Relaxed point defects in MgZn4Se5 (P3m1)

Each is one defect in a periodic cell, named by the atoms that it adds and removes. Nearby atoms may have rearranged, and its site needn't be the most stable one. Unless it was free, the lattice is the bulk crystal's, which may come from another functional.

Se in place of one Mg atom (Mg17Se91Zn72, charge -2), loosely relaxed in r2SCAN:
180
Lattice="12.1139 0 0 6.0569 10.4909 0 0 0 33.2067" pbc="T T T"
Mg 6.033 3.473 0.015
Mg 10.075 3.493 -0.001
Mg 8.072 6.964 -0.001
Mg 12.074 6.959 0.005
Mg 16.123 6.959 0.017
Mg 14.095 10.468 0.016
Mg 18.132 10.459 0.063
Se 4.022 2.311 0.949
Se 8.062 2.321 0.903
Se 12.092 2.332 0.884
Se 6.05 5.807 0.901
Se 14.092 5.789 0.896
Se 8.072 9.292 0.886
Se 12.068 9.293 0.895
Se 16.097 9.285 0.885
Se 10.07 5.804 0.955
Zn 3.986 2.295 3.444
Zn 8.045 2.311 3.386
Zn 12.063 2.301 3.374
Zn 14.07 5.746 3.378
Zn 6.031 5.797 3.384
Zn 8.036 9.279 3.376
Zn 12.019 9.291 3.378
Zn 16.089 9.283 3.424
Zn 10.051 5.79 3.452
Se 18.146 10.466 3.984
Se 16.089 6.9 4.091
Se 14.022 10.47 4.092
Se 14.076 3.449 4.212
Se 6.031 3.474 4.199
Se 10.061 3.46 4.227
Se 8.037 6.966 4.226
Se 12.084 6.964 4.204
Se 10.035 10.454 4.209
Se 16.877 9.744 6.343
Mg 4.147 7.184 6.681
Mg 14.346 10.489 6.681
Mg 14.064 3.421 6.847
Mg 6.105 3.525 6.802
Mg 12.182 7.031 6.826
Mg 9.995 10.468 6.845
Mg 10.221 3.441 6.865
Mg 8.097 7.126 6.865
Se 14.23 5.802 7.632
Se 12.137 9.419 7.635
Se 12.148 2.153 7.728
Se 8.119 2.325 7.724
Se 4.083 2.357 7.715
Se 10.133 5.846 7.7
Se 6.075 5.87 7.722
Se 7.939 9.442 7.723
Se 15.592 9.007 8.339
Zn 4.075 2.351 10.149
Zn 12.18 2.412 10.068
Zn 10.153 5.858 10.134
Zn 14.232 5.887 10.071
Zn 8.184 9.339 10.062
Zn 12.219 9.377 10.074
Zn 8.134 2.339 10.162
Zn 6.096 5.873 10.161
Zn 16.32 9.421 10.528
Se 12.195 7.038 10.943
Se 4.132 0.019 10.976
Se 6.11 3.528 10.974
Se 10.152 3.534 10.981
Se 2.084 3.567 10.977
Se 8.139 7.024 10.979
Se 0.161 0.091 11.072
Se 8.105 0.065 11.114
Se 4.109 6.987 11.112
Zn 4.094 0.031 13.401
Zn 2.07 3.535 13.403
Zn 6.102 3.531 13.403
Zn 10.148 3.535 13.406
Zn 8.134 7.03 13.404
Zn 12.177 7.032 13.385
Zn 0.068 0.044 13.472
Zn 8.092 0.058 13.515
Zn 4.091 6.989 13.512
Se 4.082 2.359 14.257
Se 8.119 2.393 14.292
Se 12.158 2.379 14.285
Se 6.129 5.845 14.291
Se 14.158 5.847 14.288
Se 10.15 5.863 14.251
Se 8.137 9.346 14.284
Se 12.141 9.34 14.288
Se 16.196 9.355 14.295
Zn 4.049 2.334 16.695
Zn 8.086 2.346 16.721
Zn 12.128 2.346 16.716
Zn 6.076 5.827 16.719
Zn 10.112 5.836 16.69
Zn 14.135 5.829 16.719
Zn 8.098 9.326 16.715
Zn 12.117 9.322 16.718
Zn 16.167 9.332 16.722
Se 0.022 0.011 17.545
Se 8.085 0.009 17.545
Se 10.11 3.512 17.548
Se 4.052 6.996 17.545
Se 8.098 6.997 17.548
Se 4.054 0.013 17.552
Se 2.04 3.502 17.551
Se 6.063 3.5 17.552
Se 12.124 6.998 17.555
Zn 0.013 0.009 19.985
Zn 4.05 0.01 19.991
Zn 8.088 0.009 19.986
Zn 2.032 3.503 19.991
Zn 6.065 3.502 19.992
Zn 10.108 3.508 19.988
Zn 4.05 7.001 19.987
Zn 8.091 7 19.989
Zn 12.123 6.999 19.994
Se 4.045 2.336 20.823
Se 8.086 2.337 20.813
Se 12.122 2.336 20.814
Se 6.067 5.833 20.813
Se 10.103 5.832 20.823
Se 14.143 5.833 20.816
Se 8.085 9.33 20.813
Se 12.124 9.33 20.815
Se 16.161 9.331 20.811
Zn 4.035 2.325 23.275
Zn 8.073 2.326 23.264
Zn 12.111 2.326 23.265
Zn 6.054 5.825 23.264
Zn 10.092 5.822 23.275
Zn 14.131 5.823 23.267
Zn 8.073 9.32 23.265
Zn 12.112 9.321 23.267
Zn 16.149 9.321 23.262
Se 2.017 3.494 24.08
Se 6.058 3.496 24.079
Se 10.095 3.492 24.08
Se 4.038 6.993 24.078
Se 8.075 6.992 24.08
Se 12.115 6.992 24.08
Se 6.057 10.488 24.079
Se 10.094 10.485 24.081
Se 14.134 10.488 24.079
Zn 0.005 0.002 26.543
Zn 4.044 0.002 26.545
Zn 8.086 0.002 26.544
Zn 2.025 3.501 26.544
Zn 6.067 3.502 26.542
Zn 10.104 3.499 26.544
Zn 4.045 7 26.543
Zn 8.082 7 26.544
Zn 12.123 6.998 26.544
Se 4.044 2.333 27.335
Se 8.08 2.331 27.338
Se 12.118 2.329 27.341
Se 6.06 5.829 27.339
Se 10.099 5.829 27.335
Se 14.137 5.829 27.338
Se 8.078 9.327 27.342
Se 12.118 9.325 27.337
Se 16.157 9.325 27.348
Zn 4.03 2.318 29.802
Zn 8.063 2.318 29.808
Zn 12.102 2.305 29.813
Zn 6.045 5.813 29.808
Zn 10.085 5.813 29.802
Zn 14.124 5.814 29.808
Zn 8.055 9.315 29.815
Zn 12.104 9.312 29.807
Zn 16.143 9.314 29.824
Se 2.013 3.481 30.602
Se 6.047 3.484 30.615
Se 10.086 3.487 30.606
Se 4.029 6.976 30.614
Se 8.07 6.978 30.605
Se 12.103 6.98 30.609
Se 10.085 10.482 30.603
Se 14.118 10.482 30.614
Se 18.161 10.478 30.64
Mg 2.01 3.461 33.203
Mg 10.069 10.483 33.203

Se in place of one Mg atom (Mg17Se91Zn72, charge +1, atomic moments summing to 0.6 μB), loosely relaxed in r2SCAN:
180
Lattice="12.1139 0 0 6.0569 10.4909 0 0 0 33.2067" pbc="T T T"
Se 4.048 2.328 0.928
Se 8.086 2.329 0.929
Se 12.121 2.332 0.894
Se 6.066 5.826 0.925
Se 10.104 5.827 0.936
Se 14.138 5.824 0.93
Se 8.087 9.319 0.914
Se 12.119 9.322 0.936
Se 16.151 9.318 0.891
Zn 12.106 2.379 3.312
Zn 8.182 9.247 3.338
Zn 16.089 9.282 3.307
Zn 4.046 2.312 3.361
Zn 8.07 2.322 3.361
Zn 6.063 5.804 3.357
Zn 10.106 5.813 3.372
Zn 14.128 5.814 3.364
Zn 12.121 9.305 3.372
Se 6.091 10.459 4.016
Se 2.022 3.48 4.192
Se 6.061 3.484 4.207
Se 10.102 3.481 4.205
Se 4.046 6.984 4.191
Se 8.084 6.966 4.212
Se 12.122 6.981 4.205
Se 10.115 10.481 4.212
Se 14.142 10.483 4.206
Se 11.658 0.263 6.581
Mg 2.109 3.516 6.747
Mg 4.068 6.919 6.747
Mg 4.008 0.016 6.784
Mg 8.019 0.012 6.767
Mg 6.105 3.488 6.78
Mg 10.076 3.55 6.769
Mg 8.058 7.035 6.784
Mg 12.118 7.002 6.773
Se 4.079 2.34 7.736
Se 8.122 2.319 7.743
Se 6.08 5.818 7.738
Se 14.134 5.835 7.739
Se 10.089 5.871 7.735
Se 12.082 9.325 7.737
Se 8.009 9.382 7.749
Se 12.148 2.446 7.824
Se 16.061 9.256 7.818
Zn 4.052 2.324 10.195
Zn 8.078 2.332 10.206
Zn 6.07 5.818 10.197
Zn 10.099 5.841 10.195
Zn 14.126 5.83 10.204
Zn 8.076 9.325 10.208
Zn 12.107 9.316 10.195
Zn 12.118 2.325 10.345
Zn 16.156 9.32 10.345
Se 4.041 -0.001 10.996
Se 8.066 0.005 11.004
Se 2.042 3.503 11.003
Se 6.064 3.494 11
Se 10.091 3.512 11.003
Se 4.047 6.972 11.004
Se 8.08 6.998 10.995
Se 12.119 6.995 11
Se 6.066 10.485 11.045
Zn 0.016 0.01 13.53
Zn 4.049 0.009 13.473
Zn 8.084 0.009 13.481
Zn 2.039 3.508 13.481
Zn 6.071 3.505 13.472
Zn 10.105 3.51 13.48
Zn 4.051 6.995 13.482
Zn 8.089 7.004 13.472
Zn 12.126 7.003 13.472
Se 4.051 2.336 14.264
Se 8.086 2.338 14.265
Se 12.125 2.348 14.27
Se 6.07 5.833 14.263
Se 10.104 5.837 14.263
Se 14.14 5.835 14.266
Se 8.092 9.327 14.274
Se 12.121 9.331 14.263
Se 16.156 9.326 14.269
Zn 4.037 2.328 16.734
Zn 8.073 2.328 16.735
Zn 12.111 2.329 16.743
Zn 6.055 5.825 16.734
Zn 10.093 5.826 16.735
Zn 14.13 5.825 16.737
Zn 8.075 9.319 16.744
Zn 12.111 9.322 16.733
Zn 16.146 9.319 16.743
Se 4.039 -0.001 17.536
Se 8.074 -0.001 17.535
Se 2.02 3.495 17.535
Se 6.057 3.496 17.534
Se 10.094 3.497 17.535
Se 4.038 6.99 17.536
Se 8.076 6.99 17.537
Se 12.114 6.993 17.534
Se 6.056 10.489 17.535
Zn 0.004 0.002 20.002
Zn 4.043 0.003 20.002
Zn 8.079 0.002 20.002
Zn 2.023 3.499 20.002
Zn 6.061 3.499 20.001
Zn 10.099 3.5 20.002
Zn 4.042 6.996 20.002
Zn 8.08 6.996 20.003
Zn 12.118 6.996 20.001
Se 4.04 2.332 20.806
Se 8.078 2.332 20.806
Se 12.116 2.332 20.806
Se 6.058 5.828 20.806
Se 10.097 5.828 20.806
Se 14.135 5.829 20.806
Se 8.078 9.326 20.806
Se 12.116 9.325 20.806
Se 16.153 9.326 20.806
Zn 4.033 2.325 23.268
Zn 8.071 2.326 23.267
Zn 12.11 2.326 23.267
Zn 6.052 5.822 23.268
Zn 10.09 5.822 23.268
Zn 14.128 5.823 23.267
Zn 8.071 9.32 23.267
Zn 12.109 9.32 23.267
Zn 16.147 9.319 23.267
Se 2.017 3.494 24.076
Se 6.055 3.494 24.075
Se 10.093 3.493 24.075
Se 4.036 6.99 24.076
Se 8.075 6.991 24.075
Se 12.112 6.991 24.075
Se 6.055 10.488 24.075
Se 10.093 10.487 24.075
Se 14.131 10.488 24.076
Zn 0.011 0.008 26.534
Zn 4.049 0.009 26.533
Zn 8.087 0.008 26.535
Zn 2.03 3.505 26.534
Zn 6.068 3.506 26.533
Zn 10.106 3.506 26.534
Zn 4.049 7.003 26.535
Zn 8.087 7.003 26.533
Zn 12.125 7.003 26.533
Se 4.046 2.337 27.34
Se 8.084 2.337 27.34
Se 12.121 2.336 27.341
Se 6.064 5.833 27.34
Se 10.103 5.834 27.34
Se 14.14 5.833 27.34
Se 8.084 9.33 27.34
Se 12.121 9.33 27.34
Se 16.159 9.33 27.341
Zn 4.033 2.321 29.788
Zn 8.068 2.323 29.787
Zn 12.108 2.321 29.789
Zn 6.052 5.816 29.788
Zn 10.09 5.82 29.788
Zn 14.124 5.818 29.788
Zn 8.071 9.314 29.788
Zn 12.106 9.314 29.788
Zn 16.143 9.314 29.789
Se 2.018 3.49 30.611
Se 6.054 3.49 30.616
Se 10.091 3.491 30.611
Se 4.035 6.984 30.61
Se 8.074 6.986 30.614
Se 12.111 6.988 30.618
Se 6.054 10.482 30.611
Se 10.092 10.484 30.615
Se 14.128 10.485 30.611
Mg 4.051 -0.001 33.176
Mg 8.066 0.002 33.171
Mg 2.036 3.498 33.171
Mg 6.066 3.493 33.18
Mg 10.092 3.503 33.171
Mg 4.042 6.975 33.17
Mg 8.086 6.982 33.175
Mg 12.119 6.992 33.181
Mg 6.064 10.484 33.167

Se in place of one Mg atom (Mg17Se91Zn72, charge -1, atomic moments summing to 0.6 μB), loosely relaxed in r2SCAN:
180
Lattice="12.1139 0 0 6.0569 10.4909 0 0 0 33.2067" pbc="T T T"
Mg 12.121 0.024 0.024
Mg 6.058 3.516 0.019
Mg 8.083 6.999 0
Mg 12.114 6.991 0.007
Se 12.12 2.396 0.845
Se 16.131 9.33 0.843
Se 4.045 2.34 0.939
Se 8.084 2.35 0.917
Se 14.142 5.848 0.948
Se 8.091 9.33 0.902
Se 12.099 9.327 0.914
Se 6.065 5.847 0.951
Se 10.095 5.847 0.961
Zn 12.104 2.433 3.3
Zn 16.131 9.375 3.303
Zn 4.026 2.332 3.408
Zn 8.067 2.343 3.383
Zn 10.071 5.843 3.439
Zn 6.052 5.861 3.426
Zn 14.138 5.858 3.422
Zn 8.09 9.328 3.378
Zn 12.061 9.332 3.38
Se 12.124 0.09 3.905
Se 8.026 0.002 4.126
Se 4.022 0.013 4.224
Se 6.052 3.518 4.205
Se 10.086 3.507 4.209
Se 14.129 3.522 4.2
Se 8.069 7.023 4.24
Se 12.107 7.009 4.217
Se 16.149 7.056 4.207
Se 17.092 10.204 6.328
Mg 8.22 0.04 6.705
Mg 1.968 3.369 6.799
Mg 10.165 3.43 6.817
Mg 6.08 3.509 6.795
Mg 4.074 6.995 6.804
Mg 12.158 7.014 6.822
Mg 10.027 10.446 6.85
Mg 8.128 7.092 6.862
Se 12.104 2.141 7.723
Se 4.07 2.332 7.721
Se 8.091 2.338 7.743
Se 14.151 5.732 7.695
Se 6.101 5.843 7.732
Se 10.139 5.802 7.713
Se 7.992 9.389 7.744
Se 12.149 9.381 7.662
Se 15.768 9.083 8.14
Zn 12.119 2.268 10.135
Zn 14.149 5.8 10.139
Zn 8.173 9.275 10.094
Zn 12.166 9.332 10.1
Zn 4.05 2.31 10.161
Zn 8.099 2.316 10.187
Zn 6.085 5.82 10.175
Zn 10.124 5.804 10.152
Zn 16.218 9.31 10.501
Se 2.024 3.472 10.969
Se 6.074 3.486 10.992
Se 10.129 3.477 10.988
Se 8.114 6.967 10.997
Se 12.147 6.998 10.955
Se 10.155 10.476 10.986
Se 8.078 0.013 11.072
Se 4.058 6.918 11.066
Se 6.147 10.462 11.056
Zn 4.071 0.007 13.422
Zn 2.035 3.492 13.411
Zn 6.077 3.503 13.436
Zn 10.125 3.502 13.43
Zn 8.113 6.999 13.435
Zn 12.143 6.999 13.404
Zn 0.041 0.001 13.475
Zn 8.078 0.016 13.497
Zn 4.06 6.966 13.495
Se 4.052 2.334 14.263
Se 12.133 2.334 14.275
Se 8.097 2.351 14.28
Se 6.095 5.825 14.28
Se 10.128 5.829 14.262
Se 14.135 5.813 14.271
Se 8.116 9.32 14.278
Se 12.123 9.313 14.276
Se 16.17 9.319 14.279
Zn 4.036 2.319 16.714
Zn 8.075 2.328 16.723
Zn 12.114 2.321 16.719
Zn 6.062 5.816 16.722
Zn 10.1 5.816 16.713
Zn 14.126 5.812 16.717
Zn 8.083 9.311 16.719
Zn 12.111 9.311 16.718
Zn 16.152 9.312 16.721
Se 2.022 3.486 17.544
Se 6.055 3.489 17.544
Se 10.1 3.49 17.544
Se 4.039 6.981 17.539
Se 8.084 6.983 17.542
Se 12.117 6.985 17.546
Se 6.063 10.481 17.539
Se 10.1 10.484 17.544
Se 14.134 10.485 17.539
Zn 0.007 0.001 19.989
Zn 4.044 0.003 19.993
Zn 8.083 0.002 19.99
Zn 2.025 3.498 19.993
Zn 6.061 3.497 19.993
Zn 10.102 3.499 19.993
Zn 4.044 6.995 19.99
Zn 8.085 6.995 19.991
Zn 12.119 6.994 19.995
Se 4.041 2.33 20.815
Se 8.08 2.331 20.811
Se 12.118 2.329 20.811
Se 6.062 5.828 20.808
Se 10.098 5.827 20.815
Se 14.137 5.827 20.812
Se 8.08 9.325 20.811
Se 12.118 9.325 20.81
Se 16.156 9.324 20.809
Zn 4.034 2.323 23.27
Zn 8.073 2.324 23.266
Zn 12.11 2.324 23.266
Zn 6.054 5.823 23.263
Zn 10.091 5.82 23.271
Zn 14.13 5.821 23.267
Zn 8.073 9.318 23.265
Zn 12.111 9.319 23.265
Zn 16.149 9.319 23.264
Se 2.018 3.492 24.08
Se 6.057 3.494 24.077
Se 10.094 3.491 24.08
Se 4.038 6.99 24.078
Se 8.075 6.99 24.08
Se 12.114 6.99 24.079
Se 6.057 10.486 24.079
Se 10.094 10.485 24.081
Se 14.133 10.486 24.079
Zn 0.01 0.007 26.542
Zn 4.049 0.006 26.543
Zn 8.087 0.005 26.542
Zn 2.03 3.503 26.543
Zn 6.069 3.505 26.539
Zn 10.106 3.503 26.543
Zn 4.049 7.002 26.541
Zn 8.086 7.002 26.542
Zn 12.125 7.002 26.54
Se 4.049 2.336 27.341
Se 8.082 2.335 27.34
Se 12.123 2.335 27.342
Se 6.065 5.832 27.341
Se 10.103 5.834 27.341
Se 14.14 5.833 27.341
Se 8.082 9.33 27.342
Se 12.121 9.328 27.34
Se 16.16 9.33 27.344
Zn 4.04 2.328 29.802
Zn 8.065 2.329 29.801
Zn 12.112 2.324 29.807
Zn 6.056 5.819 29.802
Zn 10.091 5.827 29.802
Zn 14.129 5.824 29.802
Zn 8.068 9.323 29.805
Zn 12.109 9.317 29.802
Zn 16.152 9.325 29.81
Se 0.001 0 30.627
Se 4.038 0 30.609
Se 8.069 0.001 30.608
Se 2.026 3.497 30.607
Se 6.055 3.497 30.629
Se 10.089 3.498 30.602
Se 4.039 6.989 30.608
Se 8.075 6.991 30.616
Se 12.113 6.989 30.621
Mg 4.038 0.015 33.194
Mg 8.047 0.018 33.194
Mg 2.053 3.532 33.192
Mg 10.079 3.54 33.184
Mg 4.044 6.986 33.194

Se in place of one Zn atom (Mg18Se91Zn71, charge +2), relaxed in r2SCAN:
180
Lattice="12.1139 0 0 6.0569 10.4909 0 0 0 33.2067" pbc="T T T"
Mg 0.004 0.003 0.025
Mg 4.04 0.001 0.031
Mg 8.078 0.002 0.031
Mg 2.022 3.499 0.03
Mg 6.06 3.499 0.032
Mg 10.098 3.5 0.026
Mg 4.041 6.997 0.031
Mg 8.08 6.997 0.026
Mg 12.116 6.996 0.031
Se 4.041 2.334 0.935
Se 8.082 2.335 0.934
Se 12.118 2.334 0.931
Se 6.062 5.832 0.934
Se 10.098 5.831 0.934
Se 14.137 5.831 0.935
Se 8.078 9.328 0.934
Se 12.118 9.328 0.937
Se 16.158 9.33 0.934
Zn 4.035 2.329 3.395
Zn 8.074 2.329 3.395
Zn 12.111 2.329 3.393
Zn 6.055 5.826 3.395
Zn 10.092 5.826 3.395
Zn 14.13 5.826 3.395
Zn 8.073 9.323 3.395
Zn 12.111 9.323 3.396
Zn 16.15 9.323 3.395
Se 0 0.001 4.203
Se 4.037 0 4.203
Se 8.076 0 4.204
Se 2.018 3.496 4.203
Se 6.057 3.497 4.203
Se 10.095 3.497 4.203
Se 4.038 6.994 4.203
Se 8.076 6.994 4.203
Se 12.113 6.994 4.203
Mg 0.006 0.005 6.784
Mg 4.044 0.005 6.785
Mg 8.082 0.005 6.785
Mg 2.025 3.502 6.784
Mg 6.063 3.502 6.784
Mg 10.101 3.502 6.784
Mg 4.044 6.999 6.785
Mg 8.082 6.999 6.785
Mg 12.12 7 6.785
Se 4.045 2.337 7.726
Se 8.083 2.338 7.727
Se 12.121 2.337 7.725
Se 6.064 5.834 7.727
Se 10.102 5.834 7.726
Se 14.14 5.834 7.726
Se 8.083 9.331 7.726
Se 12.121 9.331 7.729
Se 16.159 9.331 7.726
Zn 4.034 2.328 10.167
Zn 8.073 2.329 10.167
Zn 12.11 2.328 10.165
Zn 6.054 5.825 10.168
Zn 10.092 5.825 10.166
Zn 14.129 5.825 10.166
Zn 8.072 9.323 10.167
Zn 12.111 9.323 10.17
Zn 16.148 9.322 10.167
Se -0.001 0 10.979
Se 4.036 0 10.98
Se 8.077 0 10.98
Se 6.056 3.496 10.98
Se 10.095 3.496 10.979
Se 14.131 3.496 10.979
Se 8.076 6.994 10.979
Se 12.113 6.992 10.98
Se 16.15 6.994 10.98
Zn 0.009 0.007 13.414
Zn 4.044 0.01 13.416
Zn 8.089 0.01 13.417
Zn 2.028 3.505 13.414
Zn 6.065 3.504 13.416
Zn 10.103 3.505 13.414
Zn 4.046 7.001 13.416
Zn 8.085 7.002 13.415
Zn 12.123 6.999 13.416
Se 6.063 5.833 14.24
Se 12.12 9.33 14.236
Se 16.16 9.33 14.25
Se 4.04 2.338 14.253
Se 8.083 2.339 14.251
Se 12.119 2.336 14.255
Se 10.1 5.83 14.25
Se 14.138 5.829 14.254
Se 8.079 9.331 14.25
Zn 4.03 2.319 16.684
Zn 8.06 2.32 16.681
Zn 12.105 2.324 16.68
Zn 6.05 5.823 16.669
Zn 10.087 5.827 16.681
Zn 14.12 5.823 16.685
Zn 8.073 9.314 16.68
Zn 12.105 9.318 16.663
Zn 16.136 9.312 16.68
Se 12.108 -0.001 17.539
Se 6.048 3.496 17.515
Se 10.093 3.489 17.542
Se 4.033 6.985 17.517
Se 8.07 6.988 17.523
Se 12.106 6.992 17.516
Se 10.091 10.482 17.513
Se 14.124 10.484 17.507
Se 14.119 3.487 17.554
Zn 6.056 3.51 19.94
Zn 4.051 6.986 19.942
Zn 8.062 6.986 19.949
Zn 12.116 7.01 19.937
Zn 10.112 10.484 19.934
Zn 14.116 10.482 19.926
Zn 2.136 3.564 19.972
Zn 9.978 3.563 19.957
Zn 6.057 10.355 19.952
Se 12.096 2.315 20.748
Se 4.059 2.313 20.803
Se 8.052 2.312 20.795
Se 6.053 5.824 20.799
Se 10.094 5.847 20.801
Se 14.13 5.852 20.802
Se 8.094 9.315 20.802
Se 12.111 9.321 20.797
Se 16.125 9.314 20.795
Zn 4.127 2.285 23.232
Zn 7.957 2.256 23.216
Zn 6.05 5.825 23.233
Zn 10.095 5.915 23.226
Zn 14.139 5.916 23.231
Zn 8.158 9.283 23.226
Zn 12.096 9.307 23.239
Zn 16.025 9.267 23.215
Se 12.09 2.319 23.267
Se 6.063 3.518 24.105
Se 9.947 3.531 24.102
Se 2.199 3.588 24.12
Se 4.057 6.995 24.1
Se 8.061 6.989 24.09
Se 12.114 6.989 24.088
Se 6.021 10.376 24.099
Se 10.1 10.487 24.089
Se 14.101 10.474 24.091
Zn 4.052 0.004 26.567
Zn 8.073 0 26.57
Zn 2.061 3.523 26.637
Zn 6.067 3.51 26.587
Zn 4.053 7 26.583
Zn 8.074 6.995 26.573
Zn 12.122 7.006 26.566
Zn 0.005 0.009 26.665
Zn 10.093 3.504 26.655
Se 12.133 2.351 27.342
Se 10.099 5.839 27.348
Se 8.085 9.326 27.345
Se 4.057 2.325 27.367
Se 8.076 2.325 27.36
Se 6.062 5.833 27.364
Se 14.137 5.85 27.364
Se 12.116 9.326 27.359
Se 16.149 9.333 27.355
Zn 10.088 5.825 29.846
Zn 8.071 9.319 29.843
Zn 12.106 9.317 29.845
Zn 4.036 2.32 29.86
Zn 8.067 2.321 29.857
Zn 12.111 2.329 29.865
Zn 6.05 5.821 29.85
Zn 14.125 5.828 29.858
Zn 16.142 9.32 29.854
Se 2.018 3.495 30.63
Se 6.055 3.493 30.635
Se 10.091 3.495 30.624
Se 8.073 6.992 30.626
Se 12.106 6.99 30.633
Se 16.149 6.992 30.633
Se 6.054 10.488 30.622
Se 10.09 10.482 30.633
Se 14.127 10.485 30.633

Se in place of one Zn atom (Mg18Se91Zn71, charge +1, atomic moments summing to 0.7 μB), relaxed in r2SCAN:
180
Lattice="12.1139 0 0 6.0569 10.4909 0 0 0 33.2067" pbc="T T T"
Mg 0.005 0 0.008
Mg 2.023 3.494 0.009
Mg 6.062 3.495 0.02
Mg 10.101 3.494 0.007
Mg 4.043 6.993 0.016
Mg 8.081 6.992 0.013
Mg 12.118 6.991 0.016
Mg 10.1 10.487 0.02
Mg 14.137 10.487 0.018
Se 4.042 2.331 0.939
Se 8.084 2.33 0.939
Se 12.12 2.332 0.937
Se 6.063 5.828 0.941
Se 10.1 5.825 0.938
Se 14.139 5.826 0.939
Se 8.079 9.325 0.939
Se 12.12 9.323 0.942
Se 16.16 9.326 0.939
Zn 4.035 2.326 3.391
Zn 8.074 2.327 3.391
Zn 12.111 2.327 3.39
Zn 6.055 5.825 3.392
Zn 10.092 5.823 3.391
Zn 14.13 5.824 3.391
Zn 8.073 9.321 3.391
Zn 12.112 9.321 3.393
Zn 16.15 9.321 3.391
Se 2.019 3.495 4.206
Se 6.057 3.495 4.206
Se 10.095 3.495 4.207
Se 4.038 6.992 4.206
Se 8.076 6.993 4.207
Se 12.113 6.992 4.207
Se 6.057 10.49 4.207
Se 10.095 10.489 4.207
Se 14.134 10.489 4.208
Mg 0.007 0.006 6.785
Mg 4.045 0.005 6.785
Mg 8.083 0.005 6.785
Mg 2.026 3.502 6.784
Mg 6.064 3.501 6.784
Mg 10.102 3.502 6.784
Mg 4.045 6.999 6.784
Mg 8.083 6.999 6.785
Mg 12.121 6.998 6.785
Se 4.046 2.337 7.725
Se 8.084 2.337 7.725
Se 12.122 2.338 7.725
Se 6.065 5.834 7.724
Se 10.103 5.834 7.725
Se 14.142 5.834 7.725
Se 8.084 9.332 7.725
Se 12.122 9.331 7.725
Se 16.161 9.331 7.725
Zn 4.035 2.329 10.17
Zn 8.074 2.329 10.17
Zn 12.111 2.33 10.17
Zn 6.054 5.827 10.169
Zn 10.092 5.826 10.17
Zn 14.131 5.826 10.17
Zn 8.073 9.324 10.17
Zn 12.112 9.324 10.17
Zn 16.15 9.323 10.17
Se 0 0.001 10.983
Se 4.037 0 10.981
Se 8.077 0 10.982
Se 2.018 3.497 10.983
Se 6.057 3.498 10.979
Se 10.095 3.497 10.983
Se 4.038 6.995 10.982
Se 8.076 6.995 10.981
Se 12.113 6.994 10.979
Zn 0.009 0.01 13.431
Zn 4.045 0.009 13.429
Zn 8.085 0.008 13.43
Zn 2.027 3.507 13.431
Zn 6.063 3.507 13.426
Zn 10.103 3.508 13.432
Zn 4.048 7.004 13.431
Zn 8.082 7.005 13.429
Zn 12.123 7.003 13.427
Se 8.079 2.338 14.25
Se 4.041 2.337 14.253
Se 12.118 2.338 14.263
Se 6.062 5.834 14.253
Se 10.098 5.837 14.252
Se 14.138 5.835 14.254
Se 8.079 9.332 14.259
Se 12.118 9.33 14.251
Se 16.158 9.332 14.258
Zn 4.031 2.317 16.699
Zn 8.047 2.316 16.694
Zn 12.096 2.328 16.708
Zn 6.04 5.821 16.7
Zn 10.075 5.837 16.698
Zn 14.12 5.831 16.701
Zn 8.065 9.314 16.707
Zn 12.1 9.311 16.697
Zn 16.133 9.313 16.706
Se 6.043 3.493 17.531
Se 10.07 3.498 17.513
Se 14.126 3.494 17.527
Se 8.058 6.989 17.538
Se 12.101 6.986 17.534
Se 16.142 6.988 17.538
Se 10.086 10.482 17.526
Se 14.119 10.482 17.526
Se 18.159 10.488 17.54
Zn 9.999 3.554 19.939
Zn 2.088 3.544 19.959
Zn 6.045 3.496 19.975
Zn 4.036 6.981 19.984
Zn 8.059 6.984 19.983
Zn 12.11 7.001 19.976
Zn 6.052 10.359 19.977
Zn 10.102 10.475 19.966
Zn 14.118 10.476 19.965
Se 12.09 2.314 20.653
Se 4.037 2.309 20.798
Se 8.055 2.313 20.795
Se 6.047 5.816 20.806
Se 10.087 5.835 20.808
Se 14.122 5.832 20.816
Se 8.088 9.31 20.809
Se 12.108 9.316 20.809
Se 16.127 9.309 20.807
Se 12.103 2.839 23.097
Zn 4.138 2.25 23.233
Zn 7.955 2.236 23.231
Zn 6.053 5.827 23.251
Zn 10.045 5.89 23.253
Zn 14.178 5.892 23.261
Zn 8.074 9.33 23.258
Zn 12.107 9.271 23.261
Zn 16.146 9.326 23.256
Se 6.057 3.505 24.096
Se 2.27 3.582 24.132
Se 9.847 3.564 24.128
Se 12.111 6.943 24.079
Se 4.068 7.02 24.088
Se 8.045 7.017 24.088
Se 6.051 10.424 24.098
Se 14.115 10.448 24.081
Se 10.107 10.457 24.078
Zn 12.124 6.992 26.55
Zn 10.111 10.48 26.547
Zn 2.062 3.503 26.625
Zn 6.066 3.495 26.57
Zn 10.088 3.495 26.63
Zn 4.054 6.998 26.556
Zn 8.077 6.995 26.556
Zn 6.071 10.48 26.551
Zn 14.141 10.479 26.551
Se 12.131 2.334 27.319
Se 10.1 5.833 27.35
Se 8.087 9.323 27.349
Se 12.122 9.315 27.349
Se 4.062 2.308 27.374
Se 8.071 2.311 27.365
Se 6.062 5.823 27.355
Se 14.142 5.837 27.357
Se 16.161 9.325 27.351
Zn 4.041 2.308 29.847
Zn 8.071 2.31 29.839
Zn 12.112 2.321 29.806
Zn 6.055 5.817 29.824
Zn 10.09 5.821 29.823
Zn 14.132 5.822 29.83
Zn 8.074 9.316 29.818
Zn 12.112 9.309 29.819
Zn 16.15 9.317 29.82
Se 2.018 3.486 30.623
Se 6.06 3.488 30.638
Se 10.099 3.487 30.621
Se 4.041 6.988 30.633
Se 8.075 6.988 30.631
Se 12.113 6.983 30.634
Se 6.058 10.487 30.623
Se 10.098 10.47 30.639
Se 14.131 10.474 30.637
